Relaxed structures from a DFT study of an adlayer of atomic O on Ir(111)

They can include metastable forms and reference structures, such as a clean host or a free molecule. Learned potentials proposed many of the starting structures, and made any amorphous part.

A slab (Ir96O), relaxed in rev-vdW-DF2 with the first 64 atoms held:
97
Lattice="10.9144 0 0 -5.4572 9.4522 0 0 0 27.5" pbc="T T F"
Ir 1.364 0.788 6
Ir 4.093 0.788 6
Ir 6.822 0.788 6
Ir 9.55 0.788 6
Ir 0 3.151 6
Ir 2.729 3.151 6
Ir 5.457 3.151 6
Ir 8.186 3.151 6
Ir -1.364 5.514 6
Ir 1.364 5.514 6
Ir 4.093 5.514 6
Ir 6.822 5.514 6
Ir -2.729 7.877 6
Ir 0 7.877 6
Ir 2.729 7.877 6
Ir 5.457 7.877 6
Ir 0 0 8.228
Ir 2.729 0 8.228
Ir 5.457 0 8.228
Ir 8.186 0 8.228
Ir -1.364 2.363 8.228
Ir 1.364 2.363 8.228
Ir 4.093 2.363 8.228
Ir 6.822 2.363 8.228
Ir -2.729 4.726 8.228
Ir 0 4.726 8.228
Ir 2.729 4.726 8.228
Ir 5.457 4.726 8.228
Ir -4.093 7.089 8.228
Ir -1.364 7.089 8.228
Ir 1.364 7.089 8.228
Ir 4.093 7.089 8.228
Ir 0 1.575 10.456
Ir 2.729 1.575 10.456
Ir 5.457 1.575 10.456
Ir 8.186 1.575 10.456
Ir -1.364 3.938 10.456
Ir 1.364 3.938 10.456
Ir 4.093 3.938 10.456
Ir 6.822 3.938 10.456
Ir -2.729 6.301 10.456
Ir 0 6.301 10.456
Ir 2.729 6.301 10.456
Ir 5.457 6.301 10.456
Ir -4.093 8.665 10.456
Ir -1.364 8.665 10.456
Ir 1.364 8.665 10.456
Ir 4.093 8.665 10.456
Ir 1.364 0.788 12.684
Ir 4.093 0.788 12.684
Ir 6.822 0.788 12.684
Ir 9.55 0.788 12.684
Ir 0 3.151 12.684
Ir 2.729 3.151 12.684
Ir 5.457 3.151 12.684
Ir 8.186 3.151 12.684
Ir -1.364 5.514 12.684
Ir 1.364 5.514 12.684
Ir 4.093 5.514 12.684
Ir 6.822 5.514 12.684
Ir -2.729 7.877 12.684
Ir 0 7.877 12.684
Ir 2.729 7.877 12.684
Ir 5.457 7.877 12.684
Ir 2.731 0 14.898
Ir -1.36 2.358 14.901
Ir 1.369 2.36 14.894
Ir 4.094 2.361 14.898
Ir 6.824 2.359 14.899
Ir -2.726 4.724 14.893
Ir 0.006 4.725 14.901
Ir 2.734 4.743 14.92
Ir 5.459 4.724 14.9
Ir -4.09 7.089 14.9
Ir -1.359 7.089 14.899
Ir 1.372 7.09 14.895
Ir 4.095 7.088 14.895
Ir 0.015 9.443 14.916
Ir 2.731 9.445 14.895
Ir 5.445 9.439 14.92
Ir 0.01 1.564 17.079
Ir 2.737 1.571 17.078
Ir 5.468 1.568 17.08
Ir 8.193 1.615 17.08
Ir -1.346 3.928 17.085
Ir 1.38 3.935 17.079
Ir 4.102 3.932 17.078
Ir 6.832 3.929 17.084
Ir -2.715 6.297 17.084
Ir -0.031 6.276 17.08
Ir 5.513 6.269 17.083
Ir -4.083 8.66 17.078
Ir -1.352 8.659 17.08
Ir 2.745 6.26 17.155
Ir 1.34 8.679 17.164
Ir 4.137 8.671 17.155
O 2.738 7.871 18.419

A slab (Ir96O), relaxed in rev-vdW-DF2 with the first 64 atoms held:
97
Lattice="10.9144 0 0 -5.4572 9.4522 0 0 0 27.5" pbc="T T F"
Ir 1.364 0.788 6
Ir 4.093 0.788 6
Ir 6.822 0.788 6
Ir 9.55 0.788 6
Ir 0 3.151 6
Ir 2.729 3.151 6
Ir 5.457 3.151 6
Ir 8.186 3.151 6
Ir -1.364 5.514 6
Ir 1.364 5.514 6
Ir 4.093 5.514 6
Ir 6.822 5.514 6
Ir -2.729 7.877 6
Ir 0 7.877 6
Ir 2.729 7.877 6
Ir 5.457 7.877 6
Ir 0 0 8.228
Ir 2.729 0 8.228
Ir 5.457 0 8.228
Ir 8.186 0 8.228
Ir -1.364 2.363 8.228
Ir 1.364 2.363 8.228
Ir 4.093 2.363 8.228
Ir 6.822 2.363 8.228
Ir -2.729 4.726 8.228
Ir 0 4.726 8.228
Ir 2.729 4.726 8.228
Ir 5.457 4.726 8.228
Ir -4.093 7.089 8.228
Ir -1.364 7.089 8.228
Ir 1.364 7.089 8.228
Ir 4.093 7.089 8.228
Ir 0 1.575 10.456
Ir 2.729 1.575 10.456
Ir 5.457 1.575 10.456
Ir 8.186 1.575 10.456
Ir -1.364 3.938 10.456
Ir 1.364 3.938 10.456
Ir 4.093 3.938 10.456
Ir 6.822 3.938 10.456
Ir -2.729 6.301 10.456
Ir 0 6.301 10.456
Ir 2.729 6.301 10.456
Ir 5.457 6.301 10.456
Ir -4.093 8.665 10.456
Ir -1.364 8.665 10.456
Ir 1.364 8.665 10.456
Ir 4.093 8.665 10.456
Ir 1.364 0.788 12.684
Ir 4.093 0.788 12.684
Ir 6.822 0.788 12.684
Ir 9.55 0.788 12.684
Ir 0 3.151 12.684
Ir 2.729 3.151 12.684
Ir 5.457 3.151 12.684
Ir 8.186 3.151 12.684
Ir -1.364 5.514 12.684
Ir 1.364 5.514 12.684
Ir 4.093 5.514 12.684
Ir 6.822 5.514 12.684
Ir -2.729 7.877 12.684
Ir 0 7.877 12.684
Ir 2.729 7.877 12.684
Ir 5.457 7.877 12.684
Ir -1.36 2.358 14.894
Ir 1.364 2.362 14.898
Ir 4.096 2.364 14.889
Ir 6.824 2.362 14.905
Ir -2.722 4.721 14.893
Ir 0.005 4.723 14.894
Ir 2.739 4.734 14.917
Ir 5.461 4.734 14.908
Ir -1.362 7.086 14.905
Ir 1.377 7.085 14.909
Ir 4.093 7.088 14.867
Ir 6.815 7.081 14.909
Ir -2.73 9.447 14.889
Ir 0.006 9.448 14.892
Ir 2.737 9.442 14.91
Ir 5.455 9.438 14.917
Ir 0.009 1.572 17.081
Ir 2.738 1.57 17.078
Ir 5.465 1.569 17.08
Ir 8.203 1.573 17.08
Ir -1.351 3.93 17.081
Ir 1.372 3.933 17.081
Ir 4.108 3.89 17.076
Ir 6.839 3.93 17.084
Ir -2.713 6.29 17.084
Ir 0.01 6.287 17.08
Ir -4.043 8.675 17.076
Ir -1.355 8.661 17.08
Ir 1.336 8.68 17.076
Ir 2.697 6.275 17.156
Ir 5.518 6.265 17.158
Ir 4.1 8.703 17.154
O 4.116 7.077 18.388

A slab (Ir96O4), relaxed in rev-vdW-DF2 with the first 64 atoms held:
100
Lattice="10.9144 0 0 -5.4572 9.4522 0 0 0 27.5" pbc="T T F"
Ir 1.364 0.788 6
Ir 4.093 0.788 6
Ir 6.822 0.788 6
Ir 9.55 0.788 6
Ir 0 3.151 6
Ir 2.729 3.151 6
Ir 5.457 3.151 6
Ir 8.186 3.151 6
Ir -1.364 5.514 6
Ir 1.364 5.514 6
Ir 4.093 5.514 6
Ir 6.822 5.514 6
Ir -2.729 7.877 6
Ir 0 7.877 6
Ir 2.729 7.877 6
Ir 5.457 7.877 6
Ir 0 0 8.228
Ir 2.729 0 8.228
Ir 5.457 0 8.228
Ir 8.186 0 8.228
Ir -1.364 2.363 8.228
Ir 1.364 2.363 8.228
Ir 4.093 2.363 8.228
Ir 6.822 2.363 8.228
Ir -2.729 4.726 8.228
Ir 0 4.726 8.228
Ir 2.729 4.726 8.228
Ir 5.457 4.726 8.228
Ir -4.093 7.089 8.228
Ir -1.364 7.089 8.228
Ir 1.364 7.089 8.228
Ir 4.093 7.089 8.228
Ir 0 1.575 10.456
Ir 2.729 1.575 10.456
Ir 5.457 1.575 10.456
Ir 8.186 1.575 10.456
Ir -1.364 3.938 10.456
Ir 1.364 3.938 10.456
Ir 4.093 3.938 10.456
Ir 6.822 3.938 10.456
Ir -2.729 6.301 10.456
Ir 0 6.301 10.456
Ir 2.729 6.301 10.456
Ir 5.457 6.301 10.456
Ir -4.093 8.665 10.456
Ir -1.364 8.665 10.456
Ir 1.364 8.665 10.456
Ir 4.093 8.665 10.456
Ir 1.364 0.788 12.684
Ir 4.093 0.788 12.684
Ir 6.822 0.788 12.684
Ir 9.55 0.788 12.684
Ir 0 3.151 12.684
Ir 2.729 3.151 12.684
Ir 5.457 3.151 12.684
Ir 8.186 3.151 12.684
Ir -1.364 5.514 12.684
Ir 1.364 5.514 12.684
Ir 4.093 5.514 12.684
Ir 6.822 5.514 12.684
Ir -2.729 7.877 12.684
Ir 0 7.877 12.684
Ir 2.729 7.877 12.684
Ir 5.457 7.877 12.684
Ir 2.735 0.016 14.906
Ir 1.37 2.366 14.883
Ir 4.11 2.367 14.928
Ir 6.823 2.361 14.881
Ir 9.536 2.351 14.909
Ir -2.722 4.742 14.913
Ir 0.019 4.717 14.908
Ir 2.729 4.726 14.881
Ir 5.447 4.713 14.913
Ir -1.358 7.087 14.885
Ir 1.379 7.099 14.927
Ir 4.092 7.086 14.884
Ir 6.812 7.077 14.905
Ir -5.439 9.445 14.909
Ir -0.011 9.44 14.914
Ir 2.729 9.45 14.882
Ir -0.029 1.549 17.071
Ir 2.728 1.574 17.112
Ir 5.485 1.556 17.127
Ir 8.223 1.583 17.146
Ir -1.352 3.929 17.07
Ir 6.871 3.954 17.077
Ir -2.71 6.263 17.135
Ir 0.056 6.274 17.074
Ir 5.457 6.297 17.118
Ir -1.371 8.649 17.115
Ir 1.382 8.63 17.139
Ir -4.105 8.669 17.131
Ir 4.143 8.675 17.074
Ir 1.326 3.931 17.153
Ir 4.16 3.896 17.226
Ir 2.713 6.352 17.159
O 6.85 0.772 18.44
O 2.662 3.108 18.448
O 4.09 5.576 18.441
O -2.724 7.857 18.434

A slab (Ir96O4), relaxed in rev-vdW-DF2 with the first 64 atoms held:
100
Lattice="10.9144 0 0 -5.4572 9.4522 0 0 0 27.5" pbc="T T F"
Ir 1.364 0.788 6
Ir 4.093 0.788 6
Ir 6.822 0.788 6
Ir 9.55 0.788 6
Ir 0 3.151 6
Ir 2.729 3.151 6
Ir 5.457 3.151 6
Ir 8.186 3.151 6
Ir -1.364 5.514 6
Ir 1.364 5.514 6
Ir 4.093 5.514 6
Ir 6.822 5.514 6
Ir -2.729 7.877 6
Ir 0 7.877 6
Ir 2.729 7.877 6
Ir 5.457 7.877 6
Ir 0 0 8.228
Ir 2.729 0 8.228
Ir 5.457 0 8.228
Ir 8.186 0 8.228
Ir -1.364 2.363 8.228
Ir 1.364 2.363 8.228
Ir 4.093 2.363 8.228
Ir 6.822 2.363 8.228
Ir -2.729 4.726 8.228
Ir 0 4.726 8.228
Ir 2.729 4.726 8.228
Ir 5.457 4.726 8.228
Ir -4.093 7.089 8.228
Ir -1.364 7.089 8.228
Ir 1.364 7.089 8.228
Ir 4.093 7.089 8.228
Ir 0 1.575 10.456
Ir 2.729 1.575 10.456
Ir 5.457 1.575 10.456
Ir 8.186 1.575 10.456
Ir -1.364 3.938 10.456
Ir 1.364 3.938 10.456
Ir 4.093 3.938 10.456
Ir 6.822 3.938 10.456
Ir -2.729 6.301 10.456
Ir 0 6.301 10.456
Ir 2.729 6.301 10.456
Ir 5.457 6.301 10.456
Ir -4.093 8.665 10.456
Ir -1.364 8.665 10.456
Ir 1.364 8.665 10.456
Ir 4.093 8.665 10.456
Ir 1.364 0.788 12.684
Ir 4.093 0.788 12.684
Ir 6.822 0.788 12.684
Ir 9.55 0.788 12.684
Ir 0 3.151 12.684
Ir 2.729 3.151 12.684
Ir 5.457 3.151 12.684
Ir 8.186 3.151 12.684
Ir -1.364 5.514 12.684
Ir 1.364 5.514 12.684
Ir 4.093 5.514 12.684
Ir 6.822 5.514 12.684
Ir -2.729 7.877 12.684
Ir 0 7.877 12.684
Ir 2.729 7.877 12.684
Ir 5.457 7.877 12.684
Ir 0.015 0.008 14.925
Ir 1.368 2.361 14.886
Ir 4.108 2.371 14.925
Ir 6.824 2.361 14.883
Ir 9.539 2.354 14.913
Ir -2.713 4.734 14.925
Ir 0.003 4.724 14.883
Ir 2.717 4.717 14.913
Ir 5.46 4.724 14.886
Ir -1.361 7.088 14.886
Ir 1.38 7.097 14.925
Ir 4.095 7.087 14.883
Ir 6.81 7.08 14.912
Ir -0.011 9.443 14.913
Ir -2.726 9.45 14.883
Ir 2.732 9.451 14.886
Ir 0.02 1.531 17.144
Ir 2.774 1.591 17.075
Ir 5.437 1.585 17.145
Ir 8.174 1.56 17.123
Ir -1.385 3.947 17.145
Ir 1.353 3.923 17.123
Ir 4.114 3.894 17.143
Ir 6.867 3.954 17.075
Ir -2.708 6.257 17.144
Ir 0.045 6.317 17.075
Ir 2.708 6.311 17.146
Ir 5.446 6.286 17.123
Ir -1.375 8.649 17.123
Ir 1.385 8.62 17.143
Ir -4.113 8.674 17.145
Ir 4.139 8.68 17.075
O 6.813 0.767 18.432
O -0.009 3.131 18.432
O 4.085 5.494 18.432
O -2.737 7.857 18.431

A slab (Ir96O4), relaxed in rev-vdW-DF2 with the first 64 atoms held:
100
Lattice="10.9144 0 0 -5.4572 9.4522 0 0 0 27.5" pbc="T T F"
Ir 1.364 0.788 6
Ir 4.093 0.788 6
Ir 6.822 0.788 6
Ir 9.55 0.788 6
Ir 0 3.151 6
Ir 2.729 3.151 6
Ir 5.457 3.151 6
Ir 8.186 3.151 6
Ir -1.364 5.514 6
Ir 1.364 5.514 6
Ir 4.093 5.514 6
Ir 6.822 5.514 6
Ir -2.729 7.877 6
Ir 0 7.877 6
Ir 2.729 7.877 6
Ir 5.457 7.877 6
Ir 0 0 8.228
Ir 2.729 0 8.228
Ir 5.457 0 8.228
Ir 8.186 0 8.228
Ir -1.364 2.363 8.228
Ir 1.364 2.363 8.228
Ir 4.093 2.363 8.228
Ir 6.822 2.363 8.228
Ir -2.729 4.726 8.228
Ir 0 4.726 8.228
Ir 2.729 4.726 8.228
Ir 5.457 4.726 8.228
Ir -4.093 7.089 8.228
Ir -1.364 7.089 8.228
Ir 1.364 7.089 8.228
Ir 4.093 7.089 8.228
Ir 0 1.575 10.456
Ir 2.729 1.575 10.456
Ir 5.457 1.575 10.456
Ir 8.186 1.575 10.456
Ir -1.364 3.938 10.456
Ir 1.364 3.938 10.456
Ir 4.093 3.938 10.456
Ir 6.822 3.938 10.456
Ir -2.729 6.301 10.456
Ir 0 6.301 10.456
Ir 2.729 6.301 10.456
Ir 5.457 6.301 10.456
Ir -4.093 8.665 10.456
Ir -1.364 8.665 10.456
Ir 1.364 8.665 10.456
Ir 4.093 8.665 10.456
Ir 1.364 0.788 12.684
Ir 4.093 0.788 12.684
Ir 6.822 0.788 12.684
Ir 9.55 0.788 12.684
Ir 0 3.151 12.684
Ir 2.729 3.151 12.684
Ir 5.457 3.151 12.684
Ir 8.186 3.151 12.684
Ir -1.364 5.514 12.684
Ir 1.364 5.514 12.684
Ir 4.093 5.514 12.684
Ir 6.822 5.514 12.684
Ir -2.729 7.877 12.684
Ir 0 7.877 12.684
Ir 2.729 7.877 12.684
Ir 5.457 7.877 12.684
Ir 0.016 0.006 14.923
Ir 2.727 -0.001 14.885
Ir 8.192 0 14.888
Ir 1.366 2.359 14.882
Ir 4.117 2.367 14.928
Ir 6.828 2.372 14.894
Ir 9.541 2.352 14.912
Ir -2.72 4.725 14.934
Ir 0 4.72 14.886
Ir 2.725 4.706 14.923
Ir 5.461 4.726 14.857
Ir -1.367 7.081 14.879
Ir 1.371 7.104 14.906
Ir 4.104 7.078 14.899
Ir 6.817 7.08 14.902
Ir -0.013 9.445 14.901
Ir 0.018 1.533 17.14
Ir 5.444 1.531 17.128
Ir 2.77 1.582 17.074
Ir 8.182 1.552 17.12
Ir -1.38 3.94 17.141
Ir 1.39 3.937 17.137
Ir 4.067 3.912 17.142
Ir 6.86 3.956 17.134
Ir -2.671 6.269 17.14
Ir 0.043 6.318 17.073
Ir 2.703 6.309 17.064
Ir 5.425 6.304 17.136
Ir -1.374 8.649 17.127
Ir 1.382 8.624 17.14
Ir 4.15 8.641 17.071
Ir -4.107 8.676 17.153
O 6.829 0.759 18.442
O 0.007 3.14 18.425
O 5.458 4.703 18.418
O -2.732 7.86 18.436

A slab (Ir96O4), relaxed in rev-vdW-DF2 with the first 64 atoms held:
100
Lattice="10.9144 0 0 -5.4572 9.4522 0 0 0 27.5" pbc="T T F"
Ir 1.364 0.788 6
Ir 4.093 0.788 6
Ir 6.822 0.788 6
Ir 9.55 0.788 6
Ir 0 3.151 6
Ir 2.729 3.151 6
Ir 5.457 3.151 6
Ir 8.186 3.151 6
Ir -1.364 5.514 6
Ir 1.364 5.514 6
Ir 4.093 5.514 6
Ir 6.822 5.514 6
Ir -2.729 7.877 6
Ir 0 7.877 6
Ir 2.729 7.877 6
Ir 5.457 7.877 6
Ir 0 0 8.228
Ir 2.729 0 8.228
Ir 5.457 0 8.228
Ir 8.186 0 8.228
Ir -1.364 2.363 8.228
Ir 1.364 2.363 8.228
Ir 4.093 2.363 8.228
Ir 6.822 2.363 8.228
Ir -2.729 4.726 8.228
Ir 0 4.726 8.228
Ir 2.729 4.726 8.228
Ir 5.457 4.726 8.228
Ir -4.093 7.089 8.228
Ir -1.364 7.089 8.228
Ir 1.364 7.089 8.228
Ir 4.093 7.089 8.228
Ir 0 1.575 10.456
Ir 2.729 1.575 10.456
Ir 5.457 1.575 10.456
Ir 8.186 1.575 10.456
Ir -1.364 3.938 10.456
Ir 1.364 3.938 10.456
Ir 4.093 3.938 10.456
Ir 6.822 3.938 10.456
Ir -2.729 6.301 10.456
Ir 0 6.301 10.456
Ir 2.729 6.301 10.456
Ir 5.457 6.301 10.456
Ir -4.093 8.665 10.456
Ir -1.364 8.665 10.456
Ir 1.364 8.665 10.456
Ir 4.093 8.665 10.456
Ir 1.364 0.788 12.684
Ir 4.093 0.788 12.684
Ir 6.822 0.788 12.684
Ir 9.55 0.788 12.684
Ir 0 3.151 12.684
Ir 2.729 3.151 12.684
Ir 5.457 3.151 12.684
Ir 8.186 3.151 12.684
Ir -1.364 5.514 12.684
Ir 1.364 5.514 12.684
Ir 4.093 5.514 12.684
Ir 6.822 5.514 12.684
Ir -2.729 7.877 12.684
Ir 0 7.877 12.684
Ir 2.729 7.877 12.684
Ir 5.457 7.877 12.684
Ir 5.463 0 14.88
Ir 1.378 2.351 14.906
Ir 4.098 2.359 14.878
Ir 6.811 2.352 14.919
Ir 9.546 2.36 14.884
Ir -2.727 4.722 14.882
Ir -0.009 4.729 14.916
Ir 2.732 4.729 14.889
Ir 5.472 4.731 14.919
Ir -4.09 7.087 14.882
Ir -1.357 7.105 14.922
Ir 1.367 7.093 14.882
Ir 4.093 7.091 14.884
Ir -2.728 9.439 14.928
Ir 2.731 9.451 14.925
Ir 5.453 9.45 14.888
Ir 8.193 1.517 17.139
Ir 0.042 1.587 17.07
Ir 2.701 1.595 17.134
Ir 5.44 1.588 17.125
Ir 1.37 3.929 17.066
Ir 6.793 3.946 17.141
Ir -1.325 3.957 17.142
Ir 4.099 3.978 17.066
Ir 0.01 6.234 17.135
Ir -2.726 6.292 17.075
Ir 2.736 6.257 17.069
Ir -4.11 8.648 17.122
Ir 5.475 6.253 17.151
Ir -1.424 8.636 17.216
Ir 1.446 8.66 17.154
Ir 4.068 8.678 17.151
O 8.201 3.134 18.398
O 0.079 7.834 18.4
O 5.435 7.858 18.431
O 4.077 0.863 18.451

A slab (Ir96O8), relaxed in rev-vdW-DF2 with the first 64 atoms held:
104
Lattice="10.9144 0 0 -5.4572 9.4522 0 0 0 27.5" pbc="T T F"
Ir 1.364 0.788 6
Ir 4.093 0.788 6
Ir 6.822 0.788 6
Ir 9.55 0.788 6
Ir 0 3.151 6
Ir 2.729 3.151 6
Ir 5.457 3.151 6
Ir 8.186 3.151 6
Ir -1.364 5.514 6
Ir 1.364 5.514 6
Ir 4.093 5.514 6
Ir 6.822 5.514 6
Ir -2.729 7.877 6
Ir 0 7.877 6
Ir 2.729 7.877 6
Ir 5.457 7.877 6
Ir 0 0 8.228
Ir 2.729 0 8.228
Ir 5.457 0 8.228
Ir 8.186 0 8.228
Ir -1.364 2.363 8.228
Ir 1.364 2.363 8.228
Ir 4.093 2.363 8.228
Ir 6.822 2.363 8.228
Ir -2.729 4.726 8.228
Ir 0 4.726 8.228
Ir 2.729 4.726 8.228
Ir 5.457 4.726 8.228
Ir -4.093 7.089 8.228
Ir -1.364 7.089 8.228
Ir 1.364 7.089 8.228
Ir 4.093 7.089 8.228
Ir 0 1.575 10.456
Ir 2.729 1.575 10.456
Ir 5.457 1.575 10.456
Ir 8.186 1.575 10.456
Ir -1.364 3.938 10.456
Ir 1.364 3.938 10.456
Ir 4.093 3.938 10.456
Ir 6.822 3.938 10.456
Ir -2.729 6.301 10.456
Ir 0 6.301 10.456
Ir 2.729 6.301 10.456
Ir 5.457 6.301 10.456
Ir -4.093 8.665 10.456
Ir -1.364 8.665 10.456
Ir 1.364 8.665 10.456
Ir 4.093 8.665 10.456
Ir 1.364 0.788 12.684
Ir 4.093 0.788 12.684
Ir 6.822 0.788 12.684
Ir 9.55 0.788 12.684
Ir 0 3.151 12.684
Ir 2.729 3.151 12.684
Ir 5.457 3.151 12.684
Ir 8.186 3.151 12.684
Ir -1.364 5.514 12.684
Ir 1.364 5.514 12.684
Ir 4.093 5.514 12.684
Ir 6.822 5.514 12.684
Ir -2.729 7.877 12.684
Ir 0 7.877 12.684
Ir 2.729 7.877 12.684
Ir 5.457 7.877 12.684
Ir 0.001 0.001 14.865
Ir 5.458 0.001 14.865
Ir -1.363 2.364 14.865
Ir 1.366 2.357 14.934
Ir 4.094 2.364 14.865
Ir 6.823 2.357 14.935
Ir -2.727 4.727 14.865
Ir 0.001 4.72 14.935
Ir 2.73 4.727 14.865
Ir 5.459 4.72 14.934
Ir -4.092 7.09 14.865
Ir -1.363 7.083 14.934
Ir 1.365 7.09 14.865
Ir 4.094 7.083 14.935
Ir -2.727 9.446 14.935
Ir 2.73 9.446 14.934
Ir -0.008 1.56 17.13
Ir 5.449 1.56 17.13
Ir -1.372 3.923 17.13
Ir 4.085 3.923 17.13
Ir -2.737 6.286 17.13
Ir 2.721 6.286 17.13
Ir -4.101 8.649 17.13
Ir 1.356 8.649 17.13
Ir 2.648 1.513 17.19
Ir 8.105 1.514 17.19
Ir 1.284 3.876 17.19
Ir 6.741 3.876 17.19
Ir -0.08 6.239 17.19
Ir 5.377 6.24 17.19
Ir -1.445 8.602 17.19
Ir 4.013 8.602 17.19
O 4.114 0.788 18.427
O 9.57 0.788 18.426
O 2.749 3.151 18.426
O 8.207 3.151 18.427
O 1.385 5.514 18.427
O 6.841 5.514 18.426
O 0.02 7.877 18.426
O 5.478 7.877 18.427

A slab (Ir96O8), relaxed in rev-vdW-DF2 with the first 64 atoms held:
104
Lattice="10.9144 0 0 -5.4572 9.4522 0 0 0 27.5" pbc="T T F"
Ir 1.364 0.788 6
Ir 4.093 0.788 6
Ir 6.822 0.788 6
Ir 9.55 0.788 6
Ir 0 3.151 6
Ir 2.729 3.151 6
Ir 5.457 3.151 6
Ir 8.186 3.151 6
Ir -1.364 5.514 6
Ir 1.364 5.514 6
Ir 4.093 5.514 6
Ir 6.822 5.514 6
Ir -2.729 7.877 6
Ir 0 7.877 6
Ir 2.729 7.877 6
Ir 5.457 7.877 6
Ir 0 0 8.228
Ir 2.729 0 8.228
Ir 5.457 0 8.228
Ir 8.186 0 8.228
Ir -1.364 2.363 8.228
Ir 1.364 2.363 8.228
Ir 4.093 2.363 8.228
Ir 6.822 2.363 8.228
Ir -2.729 4.726 8.228
Ir 0 4.726 8.228
Ir 2.729 4.726 8.228
Ir 5.457 4.726 8.228
Ir -4.093 7.089 8.228
Ir -1.364 7.089 8.228
Ir 1.364 7.089 8.228
Ir 4.093 7.089 8.228
Ir 0 1.575 10.456
Ir 2.729 1.575 10.456
Ir 5.457 1.575 10.456
Ir 8.186 1.575 10.456
Ir -1.364 3.938 10.456
Ir 1.364 3.938 10.456
Ir 4.093 3.938 10.456
Ir 6.822 3.938 10.456
Ir -2.729 6.301 10.456
Ir 0 6.301 10.456
Ir 2.729 6.301 10.456
Ir 5.457 6.301 10.456
Ir -4.093 8.665 10.456
Ir -1.364 8.665 10.456
Ir 1.364 8.665 10.456
Ir 4.093 8.665 10.456
Ir 1.364 0.788 12.684
Ir 4.093 0.788 12.684
Ir 6.822 0.788 12.684
Ir 9.55 0.788 12.684
Ir 0 3.151 12.684
Ir 2.729 3.151 12.684
Ir 5.457 3.151 12.684
Ir 8.186 3.151 12.684
Ir -1.364 5.514 12.684
Ir 1.364 5.514 12.684
Ir 4.093 5.514 12.684
Ir 6.822 5.514 12.684
Ir -2.729 7.877 12.684
Ir 0 7.877 12.684
Ir 2.729 7.877 12.684
Ir 5.457 7.877 12.684
Ir 2.728 0.017 14.899
Ir 8.186 0.017 14.899
Ir -1.353 2.363 14.862
Ir 1.376 2.361 14.928
Ir 4.104 2.363 14.862
Ir 6.833 2.36 14.927
Ir -2.726 4.744 14.895
Ir -0.003 4.704 14.919
Ir 2.731 4.744 14.895
Ir 5.454 4.704 14.919
Ir -1.367 7.086 14.928
Ir 1.358 7.089 14.862
Ir 4.09 7.086 14.928
Ir 6.815 7.089 14.862
Ir 0.005 9.431 14.916
Ir 5.462 9.431 14.916
Ir 0.046 1.551 17.112
Ir 5.503 1.551 17.112
Ir -1.353 3.93 17.122
Ir 4.104 3.93 17.122
Ir -0.022 6.274 17.114
Ir 5.434 6.275 17.114
Ir -4.082 8.65 17.12
Ir 1.375 8.65 17.12
Ir 2.712 1.554 17.184
Ir 8.169 1.554 17.184
Ir 1.294 3.876 17.188
Ir 6.752 3.875 17.189
Ir -2.69 6.282 17.192
Ir 2.767 6.281 17.192
Ir -1.279 8.607 17.189
Ir 4.179 8.608 17.189
O 4.17 0.787 18.425
O 9.626 0.788 18.425
O 2.774 3.173 18.445
O 8.232 3.172 18.446
O 1.315 5.506 18.426
O 6.772 5.507 18.425
O -2.747 7.896 18.448
O 2.71 7.896 18.447

A slab (Ir96O8), relaxed in rev-vdW-DF2 with the first 64 atoms held:
104
Lattice="10.9144 0 0 -5.4572 9.4522 0 0 0 27.5" pbc="T T F"
Ir 1.364 0.788 6
Ir 4.093 0.788 6
Ir 6.822 0.788 6
Ir 9.55 0.788 6
Ir 0 3.151 6
Ir 2.729 3.151 6
Ir 5.457 3.151 6
Ir 8.186 3.151 6
Ir -1.364 5.514 6
Ir 1.364 5.514 6
Ir 4.093 5.514 6
Ir 6.822 5.514 6
Ir -2.729 7.877 6
Ir 0 7.877 6
Ir 2.729 7.877 6
Ir 5.457 7.877 6
Ir 0 0 8.228
Ir 2.729 0 8.228
Ir 5.457 0 8.228
Ir 8.186 0 8.228
Ir -1.364 2.363 8.228
Ir 1.364 2.363 8.228
Ir 4.093 2.363 8.228
Ir 6.822 2.363 8.228
Ir -2.729 4.726 8.228
Ir 0 4.726 8.228
Ir 2.729 4.726 8.228
Ir 5.457 4.726 8.228
Ir -4.093 7.089 8.228
Ir -1.364 7.089 8.228
Ir 1.364 7.089 8.228
Ir 4.093 7.089 8.228
Ir 0 1.575 10.456
Ir 2.729 1.575 10.456
Ir 5.457 1.575 10.456
Ir 8.186 1.575 10.456
Ir -1.364 3.938 10.456
Ir 1.364 3.938 10.456
Ir 4.093 3.938 10.456
Ir 6.822 3.938 10.456
Ir -2.729 6.301 10.456
Ir 0 6.301 10.456
Ir 2.729 6.301 10.456
Ir 5.457 6.301 10.456
Ir -4.093 8.665 10.456
Ir -1.364 8.665 10.456
Ir 1.364 8.665 10.456
Ir 4.093 8.665 10.456
Ir 1.364 0.788 12.684
Ir 4.093 0.788 12.684
Ir 6.822 0.788 12.684
Ir 9.55 0.788 12.684
Ir 0 3.151 12.684
Ir 2.729 3.151 12.684
Ir 5.457 3.151 12.684
Ir 8.186 3.151 12.684
Ir -1.364 5.514 12.684
Ir 1.364 5.514 12.684
Ir 4.093 5.514 12.684
Ir 6.822 5.514 12.684
Ir -2.729 7.877 12.684
Ir 0 7.877 12.684
Ir 2.729 7.877 12.684
Ir 5.457 7.877 12.684
Ir 0.006 0.016 14.898
Ir 5.464 0.016 14.898
Ir 1.368 2.342 14.916
Ir 6.825 2.342 14.916
Ir -1.364 2.38 14.897
Ir 4.094 2.38 14.897
Ir 0.007 4.742 14.898
Ir 2.731 4.705 14.913
Ir 5.464 4.742 14.898
Ir 8.188 4.705 14.913
Ir -1.364 7.106 14.897
Ir 1.368 7.068 14.915
Ir 4.094 7.106 14.897
Ir 6.825 7.068 14.916
Ir -2.726 9.431 14.913
Ir 2.731 9.431 14.913
Ir 2.72 1.549 17.107
Ir 8.177 1.549 17.108
Ir 1.397 3.918 17.109
Ir 6.854 3.918 17.109
Ir -2.737 6.275 17.108
Ir 2.72 6.276 17.108
Ir -4.061 8.644 17.109
Ir 1.397 8.644 17.109
Ir 0.061 1.548 17.183
Ir 5.517 1.548 17.183
Ir -1.403 3.906 17.185
Ir 4.053 3.906 17.185
Ir 0.061 6.274 17.183
Ir 5.517 6.274 17.183
Ir -1.404 8.632 17.185
Ir 4.053 8.632 17.186
O 4.048 0.8 18.448
O 9.505 0.801 18.448
O 0.072 3.168 18.448
O 5.53 3.169 18.447
O -1.409 5.527 18.448
O 4.048 5.527 18.448
O 0.072 7.894 18.447
O 5.529 7.894 18.448
